Relaxed surfaces of MgAl2O4 (Pnma)

Miller indices refer to the conventional cell with roughly a = 8.7 Å, b = 2.8 Å, c = 9.9 Å. A slab's termination, or an adsorbate's site, needn't be the most stable one. Unless it was free, the lattice is the bulk crystal's, which may come from another functional.

A (001) slab (16 Al, 8 Mg and 32 O atoms), relaxed in r2SCAN:
56
Lattice="2.7801 0 0 0 8.6497 0 0 0 33.4864" pbc="T T F"
O 0.587 3.393 7.217
O 1.672 8.557 7.289
O 0.543 5.894 7.527
Mg 1.981 1.915 7.721
Al 1.954 4.647 7.661
Al 0.275 7.636 7.892
O 0.701 1.564 9.287
O 2.039 4.258 9.442
O 2.345 7.58 9.606
Al 2.161 0.807 10.366
Al 0.671 3.556 10.392
Mg 0.945 6.805 10.82
O 2.117 2.54 11.281
O 0.788 0.248 11.464
O 0.74 4.876 11.788
O 2.147 6.991 12.628
Mg 0.754 2.169 12.797
Al 2.141 5.146 13.044
Al 0.758 8.163 13.166
O 2.155 0.782 13.615
O 2.145 3.378 13.867
O 0.755 5.429 14.357
O 0.761 7.926 15.045
Al 0.757 3.694 15.191
Al 2.151 0.591 15.463
Mg 2.148 6.42 15.648
O 0.759 1.866 15.893
O 2.148 4.259 16.264
O 2.148 8.584 17.173
O 0.759 6.191 17.544
Mg 2.148 2.095 17.79
Al 2.151 4.916 17.975
Al 0.757 8.019 18.246
O 0.761 3.601 18.392
O 0.755 1.104 19.081
O 2.145 7.703 19.57
O 2.155 5.107 19.823
Al 0.758 3.838 20.272
Al 2.141 0.821 20.393
Mg 0.754 6.494 20.64
O 2.147 2.667 20.809
O 0.74 0.551 21.649
O 0.788 4.573 21.974
O 2.117 6.865 22.157
Mg 0.945 2.48 22.618
Al 0.671 7.88 23.045
Al 2.161 5.132 23.071
O 2.345 3.255 23.831
O 2.039 8.583 23.996
O 0.701 5.888 24.151
Al 0.275 3.311 25.545
Mg 1.981 6.24 25.716
Al 1.954 0.322 25.776
O 0.543 1.569 25.911
O 1.672 4.232 26.149
O 0.587 7.717 26.22

A (001) slab (24 Al, 12 Mg and 48 O atoms), relaxed in r2SCAN with the first 34 atoms held:
84
Lattice="2.7801 0 0 0 8.6497 0 0 0 43.4044" pbc="T T F"
Mg 2.085 6.447 15.775
O 0.695 1.737 15.934
O 2.085 4.011 16.408
O 2.085 8.336 17.078
O 0.695 6.062 17.552
Mg 2.085 2.122 17.712
Al 2.085 4.832 18.067
Al 0.695 7.9 18.199
O 0.695 3.562 18.523
O 0.695 1.039 18.933
O 2.085 7.611 19.513
O 2.085 5.088 19.922
Al 2.085 0.749 20.247
Al 0.695 3.818 20.378
Mg 0.695 6.528 20.734
O 2.085 2.588 20.893
O 0.695 0.314 21.367
O 0.695 4.639 22.037
O 2.085 6.913 22.511
Mg 0.695 2.203 22.671
Al 0.695 8.143 23.026
Al 2.085 5.074 23.158
O 2.085 0.763 23.482
O 2.085 3.286 23.892
O 0.695 5.363 24.472
O 0.695 7.887 24.881
Al 0.695 3.575 25.206
Al 2.085 0.507 25.337
Mg 2.085 6.447 25.693
O 0.695 1.737 25.852
O 2.085 4.011 26.326
O 2.085 8.336 26.996
O 0.695 6.062 27.47
Mg 2.085 2.122 27.63
O 0.528 3.318 7.284
O 1.623 8.478 7.322
O 0.49 5.815 7.569
Al 1.899 4.575 7.721
Mg 1.924 1.832 7.763
Al 0.225 7.558 7.93
O 0.64 1.477 9.32
O 1.976 4.218 9.516
O 2.284 7.487 9.636
Al 2.1 0.722 10.395
Al 0.61 3.495 10.46
Mg 0.888 6.7 10.848
O 2.056 2.462 11.321
O 0.727 0.153 11.478
O 0.677 4.78 11.888
O 2.084 6.901 12.664
Mg 0.692 2.111 12.842
Al 2.078 5.075 13.145
Al 0.694 8.087 13.169
O 2.092 0.724 13.612
O 2.081 3.303 13.942
O 0.692 5.342 14.489
O 0.697 7.856 15.009
Al 0.694 3.602 15.267
Al 2.086 0.499 15.445
Al 2.086 4.824 27.959
Al 0.694 7.927 28.137
O 0.697 3.532 28.395
O 0.692 1.017 28.915
O 2.081 7.627 29.463
O 2.092 5.049 29.792
Al 0.694 3.763 30.236
Al 2.078 0.75 30.259
Mg 0.692 6.436 30.563
O 2.084 2.576 30.741
O 0.677 0.455 31.517
O 0.727 4.478 31.926
O 2.056 6.786 32.083
Mg 0.888 2.376 32.556
Al 0.61 7.82 32.944
Al 2.1 5.047 33.01
O 2.284 3.162 33.768
O 1.976 8.543 33.888
O 0.64 5.801 34.085
Al 0.225 3.233 35.474
Mg 1.924 6.157 35.641
Al 1.899 0.25 35.684
O 0.49 1.491 35.835
O 1.623 4.153 36.082
O 0.528 7.643 36.12
